Relaxed structures from a DFT study of Sc on Hf's site next to Si on Hf's site in HfO2 (P21/c)

They can include metastable forms, forms that only their symmetry keeps from distorting, and reference structures, such as a clean host or a free molecule. Many lattices were held, and may come from another functional. Learned potentials proposed many of the starting structures, and made any amorphous part.

A supercell with the defect (30 Hf, 64 O, 1 Sc and 1 Si atoms, charge -1), relaxed in r2SCAN:
96
Lattice="1.7293 0 -10.4475 9.3624 0 5.2101 -5.1136 -10.3633 0.0068" pbc="T T T"
O 2.145 -0.806 -9.959
Hf 0.453 -2.298 -9.258
Si -1.931 -10.231 -8.972
O -0.805 -6.105 -8.647
O 1.043 -9.016 -7.97
O 1.043 -3.908 -7.95
O 1.529 -6.521 -7.743
O 1.388 -1.455 -7.569
O -1.932 -9.626 -7.387
O 3.38 -4.281 -7.045
Hf -0.039 -5.418 -6.754
Hf 5.078 -5.395 -6.746
Sc 5.098 -0.24 -6.741
Hf 2.16 -7.991 -6.316
Hf 2.179 -2.818 -6.267
Hf 7.362 -2.766 -6.285
O -1.218 -6.975 -6.1
O 3.827 -6.818 -6.029
O 3.886 -1.709 -6.013
O 5.582 -8.864 -5.531
O 5.779 -3.896 -5.358
O 0.604 -9.11 -5.346
O 0.605 -3.948 -5.319
O 1.062 -6.447 -5.117
O 6.235 -6.394 -5.14
O 6.266 -1.276 -5.103
O 1.085 -1.281 -5.011
O -2.143 -8.765 -4.578
O 2.897 -8.629 -4.431
O 2.943 -3.488 -4.39
O 8.104 -3.432 -4.391
Hf -0.491 -7.598 -4.19
Hf 4.657 -7.583 -4.151
Hf 4.66 -2.361 -4.166
Hf -0.484 -2.357 -4.086
Hf -3.353 -10.154 -3.702
Hf 1.73 -10.136 -3.718
Hf 1.741 -4.986 -3.706
Hf 6.88 -4.945 -3.728
O -1.662 -6.103 -3.401
O 3.462 -6.055 -3.41
O 3.462 -0.901 -3.397
O 8.548 -0.858 -3.413
O 0.149 -9.024 -2.745
O 0.195 -3.857 -2.713
O 5.31 -3.85 -2.744
O 5.046 -8.917 -2.642
O 0.664 -6.516 -2.495
O 5.823 -6.493 -2.54
O 5.778 -1.337 -2.508
O 0.662 -1.321 -2.359
O -2.584 -9.444 -1.863
O 2.418 -9.526 -1.787
O 2.512 -4.316 -1.803
O 7.62 -4.319 -1.811
Hf 4.249 -5.422 -1.559
Hf -0.893 -5.399 -1.512
Hf 4.225 -0.214 -1.543
Hf 9.324 -0.194 -1.544
Hf 6.385 -8.064 -1.212
Hf 1.313 -7.996 -1.099
Hf 1.398 -2.836 -1.088
Hf 6.455 -2.801 -1.101
O -2.099 -6.903 -0.766
O 3.029 -6.896 -0.816
O 3.078 -1.722 -0.801
O 8.137 -1.715 -0.772
O -0.255 -9.101 -0.12
O 4.861 -9.12 -0.102
O 4.878 -3.938 -0.126
O -0.196 -3.842 -0.097
O 5.367 -6.46 0.067
O 0.21 -6.412 0.121
O 5.383 -1.257 0.103
O -3.081 -8.861 0.724
O 2.05 -8.625 0.81
O 7.174 -3.471 0.811
O 2.1 -3.436 0.82
Hf -1.323 -7.566 1.087
Hf 3.781 -7.552 1.056
Hf 3.87 -2.411 1.088
Hf 0.876 -10.147 1.538
Hf 6.005 -4.986 1.512
Hf 0.895 -4.942 1.534
O 2.72 -0.86 1.741
O 2.615 -6.04 1.796
O 7.737 -0.84 1.835
O 4.457 -9.03 2.447
O 4.469 -3.864 2.498
O 4.916 -6.519 2.692
O 4.981 -1.36 2.719
O 1.61 -9.488 3.414
O 6.778 -4.297 3.413
Hf 8.48 -0.11 3.74
Hf 5.53 -7.992 4.091
O 7.441 -1.687 4.485

A supercell with the defect (30 Hf, 64 O, 1 Sc and 1 Si atoms, charge -1), relaxed in HSE06:
96
Lattice="1.7293 0 -10.4475 9.3624 0 5.2101 -5.1136 -10.3633 0.0068" pbc="T T T"
O 2.137 -0.797 -9.936
Hf 0.446 -2.296 -9.253
Si -1.927 -10.23 -8.973
O 4.442 -0.87 -8.695
O -0.811 -6.116 -8.635
O 1.052 -9.017 -7.979
O 1.054 -3.913 -7.961
O 1.518 -6.521 -7.737
O 1.363 -1.465 -7.552
O -1.929 -9.618 -7.397
O 3.389 -4.267 -7.063
Hf -0.043 -5.419 -6.757
Hf 5.073 -5.396 -6.746
Sc 5.096 -0.242 -6.742
Hf 2.164 -7.991 -6.316
Hf 2.184 -2.821 -6.266
Hf 7.366 -2.765 -6.284
O -1.228 -6.962 -6.088
O 3.815 -6.802 -6.013
O 3.878 -1.701 -5.997
O 5.587 -8.855 -5.544
O 0.612 -9.107 -5.354
O 5.791 -3.895 -5.367
O 0.619 -3.95 -5.328
O 1.05 -6.451 -5.111
O 6.222 -6.393 -5.133
O 6.256 -1.277 -5.096
O 1.076 -1.284 -4.997
O -2.137 -8.775 -4.593
O 2.907 -8.647 -4.45
O 2.954 -3.506 -4.406
O 8.113 -3.443 -4.407
Hf -0.499 -7.6 -4.194
Hf 4.654 -7.586 -4.153
Hf 4.655 -2.361 -4.167
Hf -3.348 -10.153 -3.705
Hf 1.731 -10.135 -3.719
Hf 1.746 -4.99 -3.709
Hf 6.884 -4.945 -3.73
O -1.671 -6.115 -3.387
O 3.454 -6.073 -3.394
O 3.454 -0.913 -3.384
O 8.535 -0.871 -3.395
O 0.155 -9.026 -2.755
O 5.322 -3.852 -2.752
O 0.208 -3.861 -2.723
O 5.047 -8.913 -2.642
O 0.654 -6.514 -2.487
O 5.816 -6.49 -2.535
O 5.766 -1.336 -2.501
O 0.65 -1.322 -2.347
O -2.577 -9.433 -1.879
O 2.421 -9.51 -1.803
O 2.524 -4.305 -1.823
O 7.632 -4.302 -1.829
Hf 4.246 -5.424 -1.561
Hf -0.898 -5.4 -1.514
Hf 4.219 -0.215 -1.544
Hf 9.316 -0.191 -1.544
Hf 6.383 -8.065 -1.215
Hf 1.316 -7.996 -1.101
Hf 1.407 -2.843 -1.096
Hf 6.46 -2.801 -1.101
O -2.108 -6.891 -0.753
O 3.019 -6.881 -0.8
O 3.071 -1.711 -0.789
O 8.126 -1.698 -0.752
O -0.246 -9.097 -0.129
O 4.87 -9.12 -0.108
O 4.89 -3.934 -0.134
O -0.182 -3.837 -0.106
O 5.354 -6.46 0.074
O 0.197 -6.41 0.128
O 5.373 -1.257 0.109
O -3.074 -8.871 0.711
O 2.059 -8.64 0.792
O 2.114 -3.454 0.799
O 7.185 -3.487 0.794
Hf -1.324 -7.563 1.086
Hf 3.775 -7.552 1.056
Hf 3.868 -2.41 1.085
Hf 8.873 -2.355 1.125
Hf 0.879 -10.147 1.537
Hf 6.009 -4.984 1.512
Hf 0.9 -4.939 1.532
O 2.604 -6.058 1.814
O 7.727 -0.854 1.852
O 4.467 -9.032 2.44
O 4.478 -3.866 2.487
O 4.907 -6.519 2.698
O 4.972 -1.36 2.725
O 1.618 -9.472 3.396
O 6.788 -4.281 3.397
Hf 8.475 -0.107 3.737
Hf 5.533 -7.992 4.088
O 7.433 -1.667 4.505

A supercell with the defect (30 Hf, 64 O, 1 Sc and 1 Si atoms, charge -1), relaxed in PBEsol:
96
Lattice="1.7293 0 -10.4475 9.3624 0 5.2101 -5.1136 -10.3633 0.0068" pbc="T T T"
O 2.127 -0.814 -9.977
O -1.357 -8.854 -9.718
Hf 0.455 -2.294 -9.263
Si -1.955 -10.229 -8.96
O 4.436 -0.867 -8.698
O -0.805 -6.101 -8.645
O 1.043 -9.017 -7.965
O 1.044 -3.901 -7.947
O 1.529 -6.522 -7.744
O 1.407 -1.444 -7.582
O -1.92 -9.621 -7.364
O 3.381 -4.283 -7.046
Hf -0.036 -5.421 -6.753
Hf 5.08 -5.401 -6.745
Sc 5.105 -0.247 -6.739
Hf 2.159 -7.997 -6.314
Hf 2.182 -2.82 -6.27
Hf 7.357 -2.771 -6.288
O -1.218 -6.97 -6.095
O 3.827 -6.821 -6.028
O 3.89 -1.711 -6.013
O 5.582 -8.866 -5.531
O 5.779 -3.898 -5.356
O 0.605 -9.112 -5.342
O 0.608 -3.946 -5.317
O 1.065 -6.445 -5.119
O 6.235 -6.395 -5.14
O 6.267 -1.274 -5.105
O 1.086 -1.275 -5.023
O -2.143 -8.754 -4.569
O 2.902 -8.629 -4.43
O 2.945 -3.483 -4.391
O 8.105 -3.431 -4.393
Hf -0.486 -7.591 -4.185
Hf 4.663 -2.356 -4.166
Hf 4.663 -7.579 -4.15
Hf -0.48 -2.351 -4.087
Hf -3.353 -10.148 -3.704
Hf 1.73 -10.131 -3.717
Hf 1.741 -4.98 -3.707
Hf 6.879 -4.938 -3.728
O -1.663 -6.1 -3.399
O 3.463 -6.054 -3.411
O 3.463 -0.896 -3.399
O 8.549 -0.86 -3.411
O 0.152 -9.023 -2.74
O 0.196 -3.857 -2.711
O 5.312 -3.848 -2.741
O 5.064 -8.925 -2.648
O 0.663 -6.518 -2.498
O 5.823 -6.494 -2.54
O 5.778 -1.337 -2.509
O 0.662 -1.324 -2.371
O -2.585 -9.45 -1.859
O 2.427 -9.524 -1.79
O 2.515 -4.316 -1.806
O 7.622 -4.318 -1.812
Hf 4.251 -5.426 -1.559
Hf -0.892 -5.406 -1.512
Hf 4.226 -0.219 -1.541
Hf 9.333 -0.199 -1.544
Hf 6.385 -8.062 -1.206
Hf 1.312 -8.002 -1.099
Hf 1.394 -2.843 -1.091
Hf 6.454 -2.805 -1.101
O -2.101 -6.906 -0.765
O 3.028 -6.895 -0.816
O 3.074 -1.723 -0.799
O 8.138 -1.715 -0.773
O -0.255 -9.103 -0.116
O 4.863 -9.117 -0.103
O 4.878 -3.937 -0.123
O -0.198 -3.849 -0.097
O 5.366 -6.456 0.067
O 0.209 -6.415 0.121
O 5.381 -1.255 0.101
O 2.053 -8.624 0.809
O 7.177 -3.468 0.811
O 2.101 -3.439 0.816
Hf -1.324 -7.564 1.091
Hf 3.783 -7.546 1.056
Hf 3.869 -2.405 1.088
Hf 0.873 -10.142 1.538
Hf 6.003 -4.979 1.513
Hf 0.891 -4.939 1.533
O 2.613 -6.039 1.797
O 7.736 -0.838 1.835
O 4.458 -9.029 2.448
O 4.469 -3.86 2.502
O 4.915 -6.519 2.69
O 4.974 -1.358 2.717
O 1.613 -9.49 3.414
O 6.777 -4.299 3.412
Hf 8.484 -0.117 3.739
Hf 5.527 -7.998 4.09
O 7.436 -1.691 4.48

A supercell with the defect (30 Hf, 64 O, 1 Sc and 1 Si atoms, charge -1), relaxed in RPBE:
96
Lattice="1.7293 0 -10.4475 9.3624 0 5.2101 -5.1136 -10.3633 0.0068" pbc="T T T"
O -1.385 -8.836 -9.685
Hf 0.465 -2.299 -9.268
Si -1.965 -10.232 -8.951
O -0.79 -6.08 -8.668
O 1.026 -9.017 -7.953
O 1.028 -3.893 -7.935
O 1.543 -6.523 -7.749
O 1.448 -1.426 -7.606
O -1.923 -9.646 -7.343
O 3.363 -4.308 -7.015
Hf -0.035 -5.415 -6.749
Hf 5.084 -5.395 -6.746
Sc 5.102 -0.238 -6.741
Hf 2.156 -7.995 -6.312
Hf 2.181 -2.81 -6.271
Hf 7.359 -2.766 -6.286
O -1.192 -7.002 -6.126
O 3.844 -6.846 -6.059
O 3.908 -1.728 -6.038
O 5.572 -8.88 -5.514
O 0.59 -9.119 -5.334
O 0.591 -3.944 -5.307
O 5.765 -3.9 -5.348
O 1.079 -6.439 -5.122
O 6.25 -6.395 -5.145
O 6.281 -1.27 -5.112
O 1.101 -1.271 -5.037
O -2.154 -8.736 -4.547
O 2.877 -8.594 -4.394
O 2.924 -3.452 -4.36
O 8.09 -3.409 -4.363
Hf -0.481 -7.595 -4.183
Hf 4.665 -2.358 -4.167
Hf 4.663 -7.581 -4.148
Hf -0.476 -2.356 -4.09
Hf -3.356 -10.153 -3.7
Hf 1.731 -10.136 -3.713
Hf 1.739 -4.979 -3.7
Hf 6.878 -4.941 -3.725
O -1.644 -6.077 -3.426
O 3.483 -6.02 -3.439
O 3.482 -0.871 -3.423
O 8.574 -0.832 -3.445
O 0.142 -9.019 -2.728
O 5.074 -8.937 -2.66
O 0.177 -3.85 -2.699
O 5.297 -3.843 -2.732
O 0.678 -6.521 -2.501
O 5.834 -6.5 -2.546
O 5.795 -1.339 -2.515
O 0.68 -1.322 -2.383
O 2.416 -9.552 -1.756
O -2.598 -9.469 -1.833
O 7.597 -4.352 -1.777
O 2.489 -4.34 -1.765
Hf 4.252 -5.418 -1.557
Hf 9.343 -0.197 -1.551
Hf -0.89 -5.403 -1.507
Hf 4.229 -0.217 -1.539
Hf 6.394 -8.061 -1.208
Hf 1.312 -7.998 -1.094
Hf 1.383 -2.828 -1.078
Hf 6.452 -2.8 -1.098
O -2.086 -6.929 -0.786
O 3.049 -6.922 -0.845
O 3.094 -1.751 -0.827
O 8.165 -1.747 -0.81
O -0.269 -9.108 -0.106
O 4.851 -9.119 -0.101
O -0.215 -3.858 -0.085
O 4.861 -3.942 -0.113
O 5.388 -6.456 0.06
O 0.223 -6.418 0.118
O 5.395 -1.253 0.097
O 0.421 -0.823 0.445
O 2.033 -8.594 0.845
O 7.157 -3.44 0.843
O 2.07 -3.4 0.856
Hf -1.329 -7.572 1.094
Hf 3.788 -7.55 1.054
Hf 3.866 -2.408 1.093
Hf 0.872 -10.146 1.542
Hf 6.002 -4.984 1.515
Hf 0.889 -4.946 1.538
O 2.72 -0.843 1.725
O 2.638 -6.004 1.763
O 7.756 -0.812 1.803
O 4.443 -9.027 2.455
O 4.455 -3.857 2.512
O 4.93 -6.524 2.685
O 4.986 -1.36 2.712
O 6.757 -4.328 3.444
O 1.59 -9.525 3.452
Hf 8.486 -0.118 3.74
Hf 5.524 -7.998 4.098
O 7.459 -1.726 4.448
